Relaxed structures from a DFT study of interstitial N at the 30° Shockley partial in Ge (Fd-3m)

They can include metastable forms and reference structures, such as a clean host or a free molecule. Learned potentials proposed many of the starting structures, and made any amorphous part.

The defect in the perfect supercell (Ge576N, charge -1), relaxed in r2SCAN:
577
Lattice="20.8635 -19.6703 0 20.8635 19.6703 0 0 0 16.0607" pbc="T T T"
Ge 20.865 -17.211 0.001
Ge 23.181 -16.393 0.001
Ge 16.224 -13.934 0.001
Ge 23.175 -13.935 0.001
Ge 18.54 -13.113 0.001
Ge 25.49 -13.117 0.001
Ge 11.589 -10.659 -0.001
Ge 18.537 -10.655 0
Ge 25.481 -10.657 0.003
Ge 13.905 -9.836 -0.001
Ge 20.853 -9.835 0.001
Ge 27.794 -9.842 0.002
Ge 20.845 -7.377 0.002
Ge 27.789 -7.379 0.004
Ge 9.275 -6.556 -0.002
Ge 16.222 -6.555 -0.001
Ge 23.158 -6.558 0.003
Ge 30.104 -6.565 0.01
Ge 9.277 -4.097 -0.001
Ge 16.226 -4.096 -0.001
Ge 23.177 -4.1 0.001
Ge 37.115 -4.091 0.001
Ge 4.645 -3.278 0
Ge 11.593 -3.275 -0.001
Ge 18.543 -3.276 -0.001
Ge 25.498 -3.284 -0.001
Ge 32.474 -3.28 0.003
Ge 4.642 -0.82 0.001
Ge 11.593 -0.816 0
Ge 18.545 -0.817 0
Ge 25.5 -0.825 0
Ge 32.456 -0.825 0.005
Ge 39.419 -0.817 0.001
Ge 0.007 0.001 0.001
Ge 6.958 0.001 0.001
Ge 13.91 0.007 0
Ge 20.863 0.001 0
Ge 27.819 -0.006 0.003
Ge 6.955 2.458 0.001
Ge 13.909 2.466 0.001
Ge 20.863 2.46 0
Ge 27.818 2.452 0.002
Ge 34.773 2.455 0.001
Ge 9.272 3.282 0.001
Ge 16.227 3.284 0.002
Ge 23.182 3.277 0
Ge 30.137 3.271 0.001
Ge 37.091 3.279 0
Ge 16.226 5.743 0.003
Ge 23.182 5.736 0
Ge 30.136 5.73 0
Ge 11.59 6.561 0.006
Ge 18.546 6.562 0
Ge 25.501 6.554 0
Ge 32.453 6.553 0
Ge 11.572 9.016 0.004
Ge 18.548 9.021 -0.001
Ge 25.502 9.013 -0.001
Ge 20.868 9.837 0.001
Ge 27.82 9.833 -0.001
Ge 13.94 12.3 0.009
Ge 20.887 12.295 0.003
Ge 27.824 12.292 -0.001
Ge 16.254 13.116 0.003
Ge 23.2 13.114 0.002
Ge 23.193 15.572 0
Ge 18.565 16.394 0.004
Ge 19.703 -16.393 2.008
Ge 19.699 -13.935 2.008
Ge 26.657 -13.932 2.007
Ge 15.064 -13.114 2.008
Ge 22.015 -13.115 2.009
Ge 15.063 -10.656 2.008
Ge 22.01 -10.656 2.01
Ge 28.97 -10.652 2.006
Ge 10.431 -9.837 2.006
Ge 17.379 -9.835 2.008
Ge 24.325 -9.837 2.011
Ge 31.291 -9.833 2.016
Ge 10.434 -7.378 2.003
Ge 17.376 -7.376 2.008
Ge 24.318 -7.378 2.01
Ge 31.291 -7.374 2.006
Ge 12.748 -6.555 2.004
Ge 19.692 -6.556 2.009
Ge 26.633 -6.563 2.005
Ge 33.617 -6.56 2.006
Ge 5.804 -4.099 2.008
Ge 12.751 -4.096 2.006
Ge 19.701 -4.097 2.008
Ge 26.664 -4.103 2.004
Ge 33.618 -4.101 2.015
Ge 8.119 -3.277 2.008
Ge 15.067 -3.274 2.006
Ge 22.019 -3.278 2.007
Ge 28.989 -3.284 2.005
Ge 35.939 -3.282 2.006
Ge 1.167 -0.819 2.009
Ge 8.118 -0.819 2.008
Ge 15.068 -0.815 2.007
Ge 22.022 -0.82 2.007
Ge 28.98 -0.826 2.011
Ge 35.935 -0.823 2.007
Ge 3.483 0.001 2.008
Ge 10.434 0.003 2.008
Ge 17.386 0.004 2.007
Ge 24.342 -0.003 2.007
Ge 31.299 -0.001 2.012
Ge 38.252 -0.002 2.007
Ge 3.48 2.46 2.008
Ge 10.433 2.462 2.009
Ge 17.385 2.463 2.009
Ge 24.341 2.455 2.007
Ge 31.295 2.455 2.012
Ge 38.249 2.456 2.008
Ge 5.796 3.28 2.008
Ge 12.751 3.281 2.012
Ge 19.704 3.282 2.007
Ge 26.66 3.274 2.009
Ge 33.613 3.275 2.009
Ge 12.747 5.738 2.012
Ge 19.704 5.74 2.007
Ge 26.66 5.732 2.007
Ge 33.611 5.733 2.008
Ge 8.111 6.56 2.007
Ge 15.066 6.562 2.011
Ge 22.024 6.557 2.007
Ge 28.978 6.552 2.007
Ge 15.057 9.021 2.005
Ge 22.026 9.015 2.007
Ge 28.979 9.011 2.006
Ge 17.381 9.84 2.004
Ge 24.345 9.834 2.008
Ge 17.412 12.3 2.005
Ge 24.354 12.292 2.009
Ge 19.727 13.114 2.01
Ge 26.669 13.113 2.008
Ge 19.721 15.573 2.011
Ge 22.035 16.393 2.01
Ge 20.864 -17.213 4.015
Ge 23.181 -16.391 4.015
Ge 16.223 -13.937 4.016
Ge 23.179 -13.933 4.015
Ge 18.539 -13.115 4.016
Ge 25.497 -13.111 4.015
Ge 11.588 -10.658 4.015
Ge 18.536 -10.656 4.015
Ge 25.495 -10.653 4.015
Ge 13.903 -9.836 4.014
Ge 20.852 -9.835 4.016
Ge 27.814 -9.833 4.016
Ge 13.9 -7.377 4.012
Ge 20.849 -7.376 4.016
Ge 27.814 -7.375 4.006
Ge 9.283 -6.557 4.012
Ge 16.212 -6.554 4.01
Ge 23.166 -6.558 4.016
Ge 30.14 -6.561 4.021
Ge 9.279 -4.098 4.014
Ge 16.223 -4.095 4.014
Ge 23.181 -4.098 4.014
Ge 30.139 -4.103 4.02
Ge 37.094 -4.1 4.016
Ge 4.646 -3.277 4.015
Ge 11.594 -3.275 4.015
Ge 18.541 -3.275 4.013
Ge 25.503 -3.283 4.012
Ge 32.46 -3.285 4.025
Ge 4.643 -0.819 4.016
Ge 11.594 -0.816 4.016
Ge 18.543 -0.816 4.015
Ge 25.501 -0.824 4.015
Ge 32.455 -0.827 4.02
Ge 39.412 -0.822 4.015
Ge 0.003 -0.001 4.015
Ge 6.96 0.003 4.016
Ge 13.911 0.004 4.017
Ge 20.862 0.002 4.013
Ge 27.821 -0.006 4.019
Ge 34.773 -0.006 4.016
Ge 6.957 2.462 4.016
Ge 13.91 2.462 4.019
Ge 20.863 2.46 4.014
Ge 27.818 2.453 4.018
Ge 34.771 2.453 4.016
Ge 9.275 3.284 4.017
Ge 16.227 3.284 4.018
Ge 23.182 3.277 4.014
Ge 30.136 3.274 4.019
Ge 37.088 3.275 4.016
Ge 9.272 5.743 4.017
Ge 16.224 5.742 4.019
Ge 23.184 5.735 4.013
Ge 30.135 5.732 4.017
Ge 11.591 6.563 4.02
Ge 18.544 6.561 4.015
Ge 25.503 6.553 4.015
Ge 32.452 6.553 4.016
Ge 11.586 9.022 4.025
Ge 18.542 9.02 4.012
Ge 25.505 9.011 4.013
Ge 13.907 9.839 4.02
Ge 20.865 9.835 4.014
Ge 27.822 9.832 4.014
Ge 13.905 12.298 4.02
Ge 20.879 12.294 4.016
Ge 27.833 12.291 4.01
Ge 16.231 13.111 4.006
Ge 23.196 13.113 4.016
Ge 23.194 15.572 4.016
Ge 18.55 16.389 4.015
Ge 19.702 -16.394 6.022
Ge 19.7 -13.935 6.022
Ge 26.659 -13.93 6.023
Ge 15.062 -13.117 6.022
Ge 22.018 -13.114 6.022
Ge 15.059 -10.658 6.021
Ge 22.015 -10.655 6.021
Ge 28.975 -10.649 6.027
Ge 10.431 -9.837 6.022
Ge 17.374 -9.836 6.021
Ge 24.333 -9.835 6.022
Ge 31.295 -9.829 6.037
Ge 10.434 -7.378 6.022
Ge 17.364 -7.377 6.016
Ge 24.333 -7.376 6.018
Ge 31.291 -7.371 6.039
Ge 12.748 -6.556 6.022
Ge 19.674 -6.555 6.011
Ge 26.658 -6.56 6.017
Ge 33.618 -6.562 6.039
Ge 5.808 -4.098 6.02
Ge 12.751 -4.097 6.022
Ge 19.699 -4.096 6.019
Ge 26.66 -4.101 6.023
Ge 33.614 -4.104 6.037
Ge 8.123 -3.275 6.021
Ge 15.067 -3.275 6.023
Ge 22.018 -3.276 6.019
Ge 28.983 -3.288 6.032
Ge 35.934 -3.285 6.027
Ge 1.164 -0.82 6.022
Ge 8.12 -0.817 6.022
Ge 15.068 -0.816 6.025
Ge 22.02 -0.818 6.021
Ge 28.979 -0.828 6.028
Ge 35.932 -0.826 6.025
Ge 3.482 0.001 6.022
Ge 10.436 0.006 6.023
Ge 17.386 0.004 6.024
Ge 24.34 -0.001 6.02
Ge 31.298 -0.01 6.031
Ge 38.25 -0.004 6.023
Ge 31.294 2.45 6.027
Ge 3.48 2.46 6.022
Ge 10.434 2.465 6.025
Ge 17.386 2.462 6.025
Ge 24.341 2.457 6.022
Ge 38.248 2.455 6.023
Ge 5.797 3.282 6.023
Ge 12.751 3.287 6.027
Ge 19.705 3.28 6.022
Ge 26.66 3.274 6.025
Ge 33.611 3.272 6.024
Ge 12.748 5.746 6.031
Ge 19.706 5.738 6.02
Ge 26.66 5.733 6.023
Ge 33.609 5.731 6.023
Ge 8.113 6.563 6.025
Ge 15.067 6.565 6.028
Ge 22.026 6.555 6.021
Ge 28.977 6.553 6.025
Ge 15.063 9.024 6.032
Ge 22.028 9.013 6.019
Ge 28.979 9.011 6.023
Ge 17.386 9.838 6.023
Ge 24.347 9.833 6.02
Ge 17.387 12.297 6.017
Ge 24.371 12.292 6.011
Ge 19.712 13.113 6.018
Ge 26.681 13.114 6.016
Ge 19.713 15.572 6.021
Ge 22.031 16.392 6.021
Ge 20.864 -17.212 8.03
Ge 23.181 -16.391 8.03
Ge 16.221 -13.938 8.029
Ge 23.179 -13.933 8.03
Ge 18.536 -13.117 8.028
Ge 25.496 -13.112 8.031
Ge 11.588 -10.659 8.03
Ge 18.533 -10.658 8.027
Ge 25.493 -10.653 8.03
Ge 13.904 -9.836 8.03
Ge 20.847 -9.837 8.025
Ge 27.811 -9.832 8.035
Ge 13.904 -7.377 8.03
Ge 20.824 -7.378 8.012
Ge 27.817 -7.374 8.027
Ge 9.278 -6.556 8.03
Ge 16.219 -6.556 8.029
Ge 23.128 -6.557 7.999
Ge 9.278 -4.097 8.03
Ge 16.225 -4.097 8.03
Ge 23.174 -4.098 8.025
Ge 30.137 -4.112 8.044
Ge 37.098 -4.101 8.035
Ge 4.649 -3.275 8.027
Ge 11.594 -3.275 8.03
Ge 18.542 -3.276 8.029
Ge 25.495 -3.279 8.027
Ge 4.646 -0.817 8.028
Ge 11.594 -0.816 8.031
Ge 18.544 -0.817 8.03
Ge 25.497 -0.821 8.028
Ge 32.455 -0.834 8.04
Ge 39.412 -0.822 8.031
Ge 0.003 0 8.03
Ge 6.962 0.005 8.029
Ge 13.91 0.008 8.033
Ge 20.863 0.001 8.03
Ge 27.819 -0.008 8.035
Ge 34.772 -0.009 8.035
Ge 6.959 2.463 8.03
Ge 13.909 2.467 8.036
Ge 20.863 2.46 8.03
Ge 27.818 2.451 8.032
Ge 34.77 2.45 8.032
Ge 9.276 3.287 8.032
Ge 16.228 3.286 8.032
Ge 23.183 3.277 8.03
Ge 30.137 3.269 8.036
Ge 37.087 3.274 8.03
Ge 9.273 5.746 8.035
Ge 16.227 5.745 8.035
Ge 23.183 5.735 8.03
Ge 30.135 5.729 8.032
Ge 11.591 6.571 8.04
Ge 18.549 6.558 8.028
Ge 25.501 6.554 8.03
Ge 32.452 6.553 8.031
Ge 18.55 9.016 8.027
Ge 25.504 9.013 8.029
Ge 13.908 9.849 8.044
Ge 20.872 9.835 8.025
Ge 27.821 9.833 8.03
Ge 20.917 12.294 7.999
Ge 27.827 12.292 8.029
Ge 16.229 13.111 8.027
Ge 23.222 13.115 8.012
Ge 23.199 15.574 8.024
Ge 18.553 16.39 8.03
Ge 30.153 -6.572 8.069
Ge 32.459 -3.293 8.054
Ge 11.587 9.03 8.053
Ge 13.892 12.308 8.069
Ge 19.701 -16.395 10.037
Ge 19.695 -13.937 10.035
Ge 26.657 -13.931 10.039
Ge 15.063 -13.116 10.037
Ge 22.011 -13.118 10.035
Ge 15.062 -10.658 10.037
Ge 22.003 -10.66 10.032
Ge 28.969 -10.649 10.046
Ge 10.431 -9.837 10.038
Ge 17.378 -9.836 10.036
Ge 24.315 -9.841 10.03
Ge 10.434 -7.378 10.038
Ge 17.376 -7.377 10.036
Ge 24.258 -7.382 9.999
Ge 12.748 -6.556 10.038
Ge 19.691 -6.557 10.034
Ge 26.547 -6.559 9.97
Ge 5.804 -4.098 10.036
Ge 12.751 -4.097 10.038
Ge 19.7 -4.098 10.036
Ge 26.651 -4.103 10.033
Ge 8.12 -3.276 10.037
Ge 15.068 -3.275 10.038
Ge 22.018 -3.279 10.035
Ge 35.94 -3.285 10.046
Ge 1.172 -0.816 10.034
Ge 8.119 -0.817 10.037
Ge 15.069 -0.816 10.039
Ge 22.022 -0.82 10.037
Ge 28.976 -0.835 10.042
Ge 35.935 -0.827 10.043
Ge 3.487 0.004 10.035
Ge 10.436 0.006 10.038
Ge 17.386 0.004 10.038
Ge 24.341 -0.003 10.038
Ge 38.252 -0.002 10.039
Ge 31.295 2.443 10.043
Ge 3.481 2.461 10.037
Ge 10.435 2.465 10.04
Ge 17.386 2.463 10.04
Ge 24.341 2.456 10.038
Ge 38.248 2.455 10.037
Ge 5.798 3.282 10.037
Ge 12.75 3.293 10.043
Ge 19.705 3.281 10.038
Ge 26.66 3.273 10.04
Ge 33.611 3.272 10.039
Ge 19.705 5.74 10.038
Ge 26.659 5.732 10.038
Ge 33.61 5.731 10.038
Ge 8.111 6.564 10.043
Ge 15.069 6.571 10.042
Ge 22.024 6.557 10.037
Ge 28.977 6.552 10.039
Ge 22.028 9.016 10.035
Ge 28.978 9.011 10.038
Ge 17.395 9.84 10.033
Ge 24.346 9.835 10.036
Ge 17.498 12.296 9.97
Ge 24.354 12.293 10.034
Ge 19.787 13.119 9.999
Ge 26.669 13.114 10.036
Ge 19.73 15.577 10.03
Ge 22.042 16.397 10.032
Ge 31.287 -9.819 10.063
Ge 31.283 -7.366 10.117
Ge 33.626 -6.568 10.117
Ge 33.622 -4.115 10.063
Ge 28.983 -3.295 10.057
Ge 31.299 -0.018 10.052
Ge 12.747 5.754 10.052
Ge 15.063 9.031 10.057
Ge 20.866 -17.209 12.044
Ge 23.18 -16.395 12.044
Ge 16.222 -13.938 12.044
Ge 23.169 -13.939 12.043
Ge 18.539 -13.115 12.044
Ge 25.481 -13.125 12.043
Ge 11.589 -10.659 12.045
Ge 18.536 -10.657 12.044
Ge 25.468 -10.67 12.039
Ge 13.905 -9.836 12.045
Ge 20.852 -9.836 12.043
Ge 27.772 -9.849 12.041
Ge 13.905 -7.377 12.045
Ge 20.847 -7.377 12.043
Ge 27.631 -7.394 11.967
Ge 9.277 -6.556 12.045
Ge 16.221 -6.556 12.044
Ge 23.161 -6.559 12.04
Ge 29.898 -6.592 11.995
Ge 9.277 -4.097 12.045
Ge 16.225 -4.097 12.045
Ge 23.176 -4.1 12.043
Ge 37.137 -4.084 12.041
Ge 4.646 -3.277 12.044
Ge 11.593 -3.275 12.045
Ge 18.543 -3.277 12.045
Ge 25.495 -3.285 12.044
Ge 4.643 -0.818 12.044
Ge 11.594 -0.816 12.046
Ge 18.545 -0.818 12.046
Ge 25.5 -0.826 12.045
Ge 39.428 -0.808 12.043
Ge 0.014 0.006 12.042
Ge 6.96 0.004 12.044
Ge 13.91 0.007 12.046
Ge 20.863 0 12.045
Ge 27.82 -0.008 12.049
Ge 34.766 -0.012 12.048
Ge 34.769 2.447 12.045
Ge 6.958 2.463 12.045
Ge 13.909 2.466 12.048
Ge 20.863 2.459 12.046
Ge 27.818 2.451 12.047
Ge 9.277 3.29 12.046
Ge 16.228 3.286 12.047
Ge 23.182 3.277 12.046
Ge 30.136 3.271 12.048
Ge 37.087 3.274 12.045
Ge 9.279 5.749 12.048
Ge 16.226 5.745 12.049
Ge 23.182 5.736 12.045
Ge 30.135 5.73 12.046
Ge 18.546 6.562 12.045
Ge 25.501 6.554 12.046
Ge 32.452 6.552 12.046
Ge 18.55 9.021 12.044
Ge 25.503 9.014 12.045
Ge 20.87 9.837 12.043
Ge 27.82 9.833 12.045
Ge 14.148 12.328 11.995
Ge 20.884 12.296 12.04
Ge 27.825 12.293 12.044
Ge 16.413 13.131 11.968
Ge 23.199 13.114 12.043
Ge 23.193 15.573 12.043
Ge 18.577 16.407 12.039
Ge 30.125 -4.147 12.066
Ge 32.465 -3.336 12.087
Ge 32.451 -0.868 12.056
Ge 11.595 6.604 12.056
Ge 11.581 9.072 12.086
Ge 13.921 9.883 12.066
N 32.45 -6.955 13.178
Ge 30.951 -7.488 13.964
Ge 26.621 -6.566 14.048
Ge 33.958 -6.444 13.964
Ge 35.979 -0.77 14.049
Ge 8.068 6.509 14.049
Ge 17.424 12.303 14.048
Ge 19.716 -16.377 14.053
Ge 26.625 -13.967 14.052
Ge 19.706 -13.924 14.053
Ge 15.064 -13.117 14.053
Ge 22.02 -13.109 14.053
Ge 15.063 -10.658 14.052
Ge 22.012 -10.653 14.053
Ge 28.899 -10.726 14.054
Ge 31.184 -9.904 14.088
Ge 10.431 -9.837 14.053
Ge 17.379 -9.836 14.052
Ge 24.326 -9.836 14.052
Ge 10.433 -7.378 14.052
Ge 17.377 -7.377 14.052
Ge 24.311 -7.377 14.057
Ge 12.749 -6.556 14.052
Ge 19.692 -6.557 14.052
Ge 5.803 -4.097 14.052
Ge 12.751 -4.097 14.053
Ge 19.701 -4.098 14.053
Ge 26.653 -4.107 14.052
Ge 33.728 -4.028 14.088
Ge 8.119 -3.276 14.052
Ge 15.068 -3.275 14.053
Ge 22.02 -3.28 14.052
Ge 28.974 -3.288 14.057
Ge 36.012 -3.205 14.053
Ge 1.162 -0.824 14.053
Ge 8.118 -0.817 14.053
Ge 15.068 -0.816 14.054
Ge 22.022 -0.821 14.053
Ge 28.978 -0.83 14.058
Ge 3.477 -0.009 14.053
Ge 10.434 0.006 14.053
Ge 17.387 0.004 14.053
Ge 24.341 -0.003 14.053
Ge 31.298 -0.013 14.054
Ge 38.285 0.035 14.052
Ge 3.466 2.444 14.053
Ge 31.296 2.447 14.055
Ge 10.433 2.465 14.054
Ge 17.386 2.463 14.054
Ge 24.341 2.455 14.053
Ge 38.267 2.482 14.053
Ge 5.779 3.255 14.053
Ge 12.75 3.29 14.055
Ge 19.705 3.281 14.053
Ge 26.66 3.274 14.054
Ge 33.612 3.272 14.054
Ge 12.748 5.749 14.054
Ge 19.704 5.74 14.053
Ge 26.659 5.733 14.053
Ge 33.611 5.731 14.053
Ge 15.068 6.567 14.058
Ge 22.024 6.558 14.053
Ge 28.977 6.553 14.054
Ge 15.072 9.024 14.057
Ge 22.026 9.017 14.052
Ge 28.978 9.012 14.053
Ge 17.392 9.844 14.052
Ge 24.345 9.835 14.053
Ge 24.353 12.293 14.052
Ge 19.735 13.114 14.057
Ge 26.668 13.114 14.052
Ge 19.719 15.573 14.052
Ge 22.033 16.39 14.053
Ge 13.907 -7.377 16.059
Ge 30.148 -4.107 16.058
Ge 34.779 -0.003 16.058
Ge 9.267 5.739 16.058
Ge 13.898 9.843 16.059
